Relaxed surfaces of BaPd2Al2 (I4/mmm)

Miller indices refer to the conventional cell with roughly a = 4.6 Å, c = 10.7 Å. A slab's termination, or an adsorbate's site, needn't be the most stable one. Unless it was free, the lattice is the bulk crystal's, which may come from another functional.

A (001) slab (12 Al, 6 Ba and 12 Pd atoms), relaxed in r2SCAN with the first 10 atoms held:
30
Lattice="4.5189 0 0 0 9.0377 0 0 0 30.7406" pbc="T T F"
Al 2.259 2.259 13.45
Al 2.259 6.778 13.45
Pd 2.259 0 14.516
Pd 0 2.259 14.516
Pd 2.259 4.519 14.516
Pd 0 6.778 14.516
Al 0 0 15.581
Al 0 4.519 15.581
Ba 2.259 2.259 17.291
Ba 2.259 6.778 17.291
Al 4.034 0.544 8.162
Al 0.485 5.063 8.162
Pd 0.396 2.692 8.848
Pd 4.122 7.211 8.848
Pd 1.788 0.059 8.938
Pd 2.731 4.578 8.938
Al 2.594 2.247 9.745
Al 1.925 6.766 9.745
Ba 4.495 0.009 11.714
Ba 0.024 4.528 11.714
Al 4.187 4.509 19.123
Al 0.332 9.028 19.123
Pd 2.638 0.483 20.062
Pd 0.401 2.339 20.065
Pd 1.881 5.002 20.062
Pd 4.118 6.858 20.065
Al 2.625 2.847 20.944
Al 1.894 7.366 20.944
Ba 4.471 0.542 22.652
Ba 0.048 5.061 22.652

A (001) slab (12 Al, 6 Ba and 12 Pd atoms), relaxed in r2SCAN:
30
Lattice="6.3906 0 0 0 6.3906 0 0 0 32.4499" pbc="T T F"
Ba 0 0 8.239
Al 3.195 0 9.741
Al 0 3.195 9.77
Pd 1.587 1.581 10.744
Pd 4.803 1.581 10.744
Pd 1.587 4.81 10.744
Pd 4.803 4.81 10.744
Al 3.195 3.195 11.782
Al 0 0 11.885
Ba 3.195 0 13.489
Ba 0 3.195 13.515
Al 0 0 15.094
Al 3.195 3.195 15.18
Pd 1.575 1.598 16.225
Pd 4.815 1.598 16.225
Pd 1.575 4.793 16.225
Pd 4.815 4.793 16.225
Al 3.195 0 17.27
Al 0 3.195 17.356
Ba 0 0 18.935
Ba 3.195 3.195 18.961
Al 0 3.195 20.565
Al 3.195 0 20.668
Pd 1.587 1.614 21.706
Pd 4.803 1.614 21.706
Pd 1.587 4.776 21.706
Pd 4.803 4.776 21.706
Al 0 0 22.68
Al 3.195 3.195 22.709
Ba 0 3.195 24.211

A (103) slab (12 Al, 6 Ba and 12 Pd atoms), relaxed in r2SCAN:
30
Lattice="4.5189 0 0 -2.2594 8.7606 0 0 0 31.5453" pbc="T T F"
Pd 2.259 2.085 8.448
Ba 2.259 5.593 8.619
Al 0 8.439 8.699
Al 0 2.831 9.016
Pd 0 0.324 9.449
Pd 0 7.181 10.813
Al 0 4.74 11.349
Ba 2.259 1.933 11.618
Al 2.259 7.875 11.651
Pd 2.259 5.427 12.211
Pd 0 3.607 13.618
Al 0 1.148 14.278
Ba 0 7.089 14.346
Al 2.259 4.294 14.467
Pd 2.259 1.853 15.064
Pd 2.259 8.715 16.481
Al 2.259 6.274 17.079
Ba 0 3.479 17.199
Al 2.259 0.66 17.267
Pd 0 6.96 17.927
Pd 2.259 5.14 19.334
Al 2.259 2.692 19.894
Ba 2.259 8.635 19.927
Al 0 5.828 20.196
Pd 0 3.387 20.732
Pd 2.259 1.483 22.096
Al 0 7.737 22.529
Al 0 2.129 22.846
Ba 2.259 4.975 22.926
Pd 2.259 8.483 23.097

A (105) slab (24 Al, 12 Ba and 24 Pd atoms), relaxed in r2SCAN:
60
Lattice="4.5189 0 0 0 25.1736 0 0 0 27.7552" pbc="T T F"
Ba 0 0.451 8.152
Al 2.259 3.127 8.69
Al 0 15.358 8.656
Pd 2.259 5.524 9.073
Pd 0 17.735 9.078
Pd 0 3.646 9.551
Ba 2.259 8.877 9.615
Pd 2.259 15.801 9.629
Al 0 6.164 9.79
Al 2.259 18.312 9.821
Ba 0 21.143 9.917
Al 0 11.731 10.066
Pd 2.259 1.379 10.459
Al 2.259 23.985 10.496
Pd 0 14.031 10.668
Pd 2.259 11.929 11.198
Pd 0 24.689 11.269
Al 0 1.996 11.415
Al 2.259 14.373 11.686
Pd 0 10.157 11.923
Ba 2.259 4.603 12.143
Ba 0 17.033 12.169
Al 0 7.66 12.286
Pd 2.259 22.24 12.292
Al 2.259 19.759 12.423
Al 2.259 10.001 12.987
Al 0 22.979 13.116
Pd 0 20.407 13.331
Pd 2.259 7.493 13.476
Ba 2.259 0.603 13.811
Ba 0 12.822 13.944
Pd 0 5.932 14.28
Pd 2.259 18.192 14.424
Al 2.259 15.62 14.639
Al 0 3.424 14.768
Al 0 18.84 15.332
Al 2.259 5.765 15.469
Pd 0 16.359 15.463
Ba 0 8.823 15.612
Ba 2.259 21.566 15.586
Pd 2.259 3.268 15.832
Al 0 24.226 16.069
Al 2.259 11.429 16.34
Pd 2.259 13.91 16.486
Pd 0 1.496 16.557
Pd 2.259 24.568 17.088
Pd 0 12.046 17.296
Al 0 14.614 17.259
Al 2.259 1.694 17.689
Ba 2.259 17.456 17.838
Al 0 20.287 17.934
Al 2.259 7.261 17.965
Ba 0 4.549 18.141
Pd 0 22.798 18.126
Pd 2.259 9.779 18.204
Pd 0 7.901 18.682
Pd 2.259 20.864 18.677
Al 0 10.298 19.065
Al 2.259 23.24 19.099
Ba 2.259 12.975 19.603

A (102) slab (12 Al, 6 Ba and 12 Pd atoms), relaxed in r2SCAN:
30
Lattice="4.5189 0 0 0 14.3139 0 0 0 25.9062" pbc="T T F"
Al 0 5.637 7.887
Ba 2.259 2.868 8.521
Pd 2.259 6.086 8.644
Pd 2.259 13.687 9.176
Al 0 0.232 9.556
Ba 0 8.597 9.951
Al 2.259 11.409 9.995
Pd 0 4.995 10.321
Pd 0 12.212 10.587
Al 2.259 5.905 11.039
Al 0 2.728 11.365
Pd 2.259 3.587 12.068
Ba 2.259 0.065 12.245
Pd 2.259 10.788 12.349
Al 2.259 8.335 12.854
Al 0 11.757 13.052
Pd 0 9.304 13.558
Ba 0 5.713 13.661
Pd 0 2.192 13.838
Al 2.259 3.05 14.541
Al 0 14.187 14.867
Pd 2.259 7.88 15.319
Pd 2.259 0.784 15.585
Al 0 8.684 15.911
Ba 2.259 11.496 15.956
Al 2.259 5.546 16.35
Pd 0 6.405 16.73
Pd 0 14.007 17.262
Ba 0 2.911 17.386
Al 2.259 0.142 18.02
